Relaxed structures: P-6m2 LiPd(10-11) on P63mc AlN(11-20)

6 cells of LiPd(10-11) on 3 of AlN(11-20), with [2-1-1-3] along [0001]; the film is strained by +2.0% and −0.6% in the plane and −0.8% along its normal. The learned potential PET-MAD placed the film on the substrate, for up to three pairs of terminations. DFT then relaxed up to 6 Å on each side of the interface, with the rest of the substrate held and the rest of the film rigid, and the same atoms of each slab alone.

The interface (72 Al, 36 Li, 72 N and 36 Pd atoms), relaxed in r2SCAN+rVV10:
216
Lattice="4.9718 0 0 0 16.1163 0 0 0 43.2" pbc="T T F"
N 3.107 0.896 6.957
N 0.623 4.478 6.958
N 3.107 6.269 6.957
N 0.623 9.85 6.958
N 3.107 11.641 6.957
N 0.623 15.223 6.958
Al 4.869 0.734 7.128
Al 2.385 4.64 7.125
Al 4.869 6.106 7.128
Al 2.385 10.012 7.125
Al 4.869 11.478 7.128
Al 2.385 15.384 7.125
Al 2.488 1.804 8.44
Al 0.001 3.568 8.439
Al 2.488 7.176 8.44
Al 0.001 8.94 8.439
Al 2.488 12.548 8.44
Al 0.001 14.312 8.439
N 0.591 1.79 8.478
N 3.077 3.582 8.476
N 0.591 7.162 8.478
N 3.077 8.954 8.476
N 0.591 12.534 8.478
N 3.077 14.327 8.476
N 3.063 0.905 10.033
N 0.577 4.468 10.033
N 3.063 6.277 10.033
N 0.577 9.84 10.033
N 3.063 11.649 10.033
N 0.577 15.212 10.033
Al 4.963 0.891 10.052
Al 2.478 4.482 10.051
Al 4.963 6.263 10.052
Al 2.478 9.854 10.051
Al 4.963 11.635 10.052
Al 2.478 15.226 10.051
N 0.582 1.79 11.586
Al 2.478 1.794 11.588
N 3.068 3.582 11.585
Al 4.963 3.579 11.587
N 0.582 7.162 11.586
Al 2.478 7.166 11.588
N 3.068 8.954 11.585
Al 4.963 8.951 11.587
N 0.582 12.534 11.586
Al 2.478 12.538 11.588
N 3.068 14.326 11.585
Al 4.963 14.323 11.587
N 3.066 0.895 13.134
Al 4.963 0.895 13.134
N 0.58 4.477 13.134
Al 2.478 4.477 13.134
N 3.066 6.267 13.134
Al 4.963 6.267 13.134
N 0.58 9.849 13.134
Al 2.478 9.849 13.134
N 3.066 11.64 13.134
Al 4.963 11.64 13.134
N 0.58 15.221 13.134
Al 2.478 15.221 13.134
N 0.58 1.791 14.685
Al 2.478 1.791 14.685
N 3.066 3.581 14.685
Al 4.963 3.581 14.685
N 0.58 7.163 14.685
Al 2.478 7.163 14.685
N 3.066 8.954 14.685
Al 4.963 8.954 14.685
N 0.58 12.535 14.685
Al 2.478 12.535 14.685
N 3.066 14.326 14.685
Al 4.963 14.326 14.685
N 3.066 0.895 16.236
Al 4.963 0.895 16.236
N 0.58 4.477 16.236
Al 2.478 4.477 16.236
N 3.066 6.267 16.236
Al 4.963 6.267 16.236
N 0.58 9.849 16.236
Al 2.478 9.849 16.236
N 3.066 11.64 16.236
Al 4.963 11.64 16.236
N 0.58 15.221 16.236
Al 2.478 15.221 16.236
N 0.58 1.791 17.787
Al 2.478 1.791 17.787
N 3.066 3.581 17.787
Al 4.963 3.581 17.787
N 0.58 7.163 17.787
Al 2.478 7.163 17.787
N 3.066 8.954 17.787
Al 4.963 8.954 17.787
N 0.58 12.535 17.787
Al 2.478 12.535 17.787
N 3.066 14.326 17.787
Al 4.963 14.326 17.787
N 0.588 4.472 19.33
Al 2.484 4.476 19.336
N 3.073 6.263 19.332
Al 4.967 6.262 19.325
Al 2.478 9.848 19.34
N 0.581 9.856 19.334
N 3.061 11.643 19.341
Al 4.959 11.644 19.335
Al 2.472 15.226 19.339
N 3.064 0.902 19.35
Al 4.965 0.896 19.351
N 0.572 15.219 19.355
N 0.589 1.779 20.918
Al 2.49 1.798 20.914
Al 0.001 3.572 20.865
N 3.078 3.59 20.89
N 0.595 7.159 20.854
Al 2.488 7.168 20.879
Al 0 8.94 20.873
N 3.077 8.955 20.885
N 0.558 12.54 20.899
Al 2.458 12.542 20.875
N 3.042 14.336 20.891
Al 4.94 14.339 20.921
N 0.613 4.495 22.399
Al 2.494 4.521 22.442
Al 0.009 6.272 22.412
N 3.097 6.287 22.435
N 0.61 9.836 22.42
N 3.033 11.609 22.44
Al 4.925 11.592 22.415
Al 0.018 0.905 22.513
N 3.094 0.899 22.476
Al 2.501 9.815 22.474
N 0.548 15.219 22.522
Al 2.453 15.236 22.463
Al 4.933 3.526 23.811
Al 2.265 12.606 23.809
N 3.128 3.61 23.914
N 0.649 7.126 23.896
Al 0.075 8.854 23.923
N 2.983 14.247 23.899
N 0.694 1.861 24.026
Al 2.575 1.86 24.015
Al 2.479 7.23 23.952
N 3.189 8.966 23.991
N 0.452 12.462 23.973
Al 4.806 14.221 24.011
Li 4.199 11.181 25.117
Li 0.901 0.434 25.311
Li 0.048 6.246 25.515
Li 2.586 14.639 25.699
Li 3.542 8.874 25.941
Li 0.891 2.611 26.016
Pd 3.502 4.041 26.044
Pd 1.199 9.434 26.145
Pd 1.239 12.188 26.119
Pd 3.629 1.174 26.235
Pd 2.482 6.632 26.371
Pd 0.029 14.704 26.46
Li 3.855 12.852 27.671
Li 1.391 4.845 27.752
Li 0.461 7.668 27.844
Li 4.721 10.321 27.924
Li 2.315 2.247 28.029
Li 2.982 15.703 27.979
Pd 0.572 0.374 28.281
Pd 4.728 2.965 28.282
Pd 3.959 5.587 28.283
Pd 2.995 8.354 28.342
Pd 2.26 11.003 28.265
Pd 1.52 13.671 28.366
Li 2.088 6.575 29.905
Li 4.593 14.64 29.884
Li 3.804 1.205 30.005
Li 2.96 3.95 29.993
Li 1.264 9.272 29.982
Li 0.488 11.974 29.973
Pd 0.472 4.625 30.336
Pd 4.584 7.312 30.339
Pd 3.766 10.007 30.348
Pd 1.297 1.963 30.356
Pd 2.989 12.668 30.352
Pd 2.101 15.392 30.37
Li 0.371 0.217 32.051
Li 4.514 2.903 32.051
Li 3.685 5.589 32.051
Li 2.857 8.275 32.051
Li 2.028 10.961 32.051
Li 1.199 13.647 32.051
Pd 2.847 0.947 32.381
Pd 2.018 3.633 32.381
Pd 1.189 6.319 32.381
Pd 0.361 9.005 32.381
Pd 4.504 11.691 32.381
Pd 3.675 14.377 32.381
Li 1.144 1.92 34.123
Li 0.316 4.606 34.123
Li 4.459 7.292 34.123
Li 3.63 9.978 34.123
Li 2.801 12.664 34.123
Li 1.973 15.35 34.123
Pd 3.576 2.634 34.407
Pd 2.747 5.319 34.407
Pd 1.919 8.006 34.407
Pd 1.09 10.692 34.407
Pd 0.261 13.378 34.407
Pd 4.404 16.064 34.407
Li 2.744 0.946 36.343
Li 1.916 3.632 36.343
Li 1.087 6.318 36.343
Li 0.258 9.004 36.343
Li 4.402 11.69 36.343
Li 3.573 14.376 36.343
Pd 0.211 1.648 36.362
Pd 4.354 4.334 36.362
Pd 3.525 7.02 36.362
Pd 2.696 9.706 36.362
Pd 1.868 12.392 36.362
Pd 1.039 15.078 36.362

The strained slab of P-6m2 LiPd(10-11) alone (36 Li and 36 Pd atoms), relaxed in r2SCAN+rVV10:
72
Lattice="4.9718 0 0 0 16.1163 0 0 0 24" pbc="T T F"
Li 1.476 0.588 6.649
Li 4.791 5.957 6.649
Li 3.963 8.644 6.648
Li 3.135 11.331 6.647
Li 2.306 14.018 6.649
Li 0.646 3.272 6.65
Pd 3.975 1.284 7.287
Pd 3.146 3.97 7.287
Pd 2.318 6.657 7.287
Pd 1.491 9.343 7.286
Pd 0.663 12.029 7.286
Pd 4.805 14.715 7.287
Li 4.697 10.3 8.849
Li 3.869 12.986 8.85
Li 2.211 2.242 8.852
Li 1.383 4.929 8.851
Li 0.554 7.614 8.85
Li 3.04 15.672 8.851
Pd 0.606 0.299 9.243
Pd 4.749 2.985 9.243
Pd 3.92 5.671 9.243
Pd 3.092 8.357 9.243
Pd 2.263 11.043 9.243
Pd 1.435 13.729 9.243
Li 3.811 1.253 10.894
Li 2.982 3.939 10.894
Li 2.153 6.626 10.894
Li 1.324 9.312 10.894
Li 0.496 11.997 10.894
Li 4.639 14.683 10.894
Pd 1.328 1.983 11.288
Pd 0.499 4.669 11.288
Pd 4.642 7.355 11.288
Pd 3.814 10.041 11.288
Pd 2.985 12.727 11.288
Pd 2.157 15.414 11.288
Li 0.419 0.255 12.975
Li 4.562 2.941 12.975
Li 3.733 5.627 12.975
Li 2.905 8.313 12.975
Li 2.076 10.999 12.975
Li 1.247 13.685 12.975
Pd 2.895 0.984 13.305
Pd 2.066 3.67 13.305
Pd 1.237 6.356 13.305
Pd 0.409 9.042 13.305
Pd 4.552 11.729 13.305
Pd 3.723 14.415 13.305
Li 1.192 1.958 15.047
Li 0.363 4.644 15.047
Li 4.507 7.33 15.047
Li 3.678 10.016 15.047
Li 2.849 12.702 15.047
Li 2.021 15.388 15.047
Pd 3.624 2.671 15.331
Pd 2.795 5.357 15.331
Pd 1.967 8.043 15.331
Pd 1.138 10.729 15.331
Pd 0.309 13.415 15.331
Pd 4.452 16.102 15.331
Li 2.792 0.984 17.267
Pd 0.259 1.686 17.286
Li 1.964 3.67 17.267
Pd 4.402 4.372 17.286
Li 1.135 6.356 17.267
Pd 3.573 7.058 17.286
Li 0.306 9.042 17.267
Pd 2.744 9.744 17.286
Li 4.45 11.728 17.267
Pd 1.916 12.43 17.286
Li 3.621 14.414 17.267
Pd 1.087 15.116 17.286
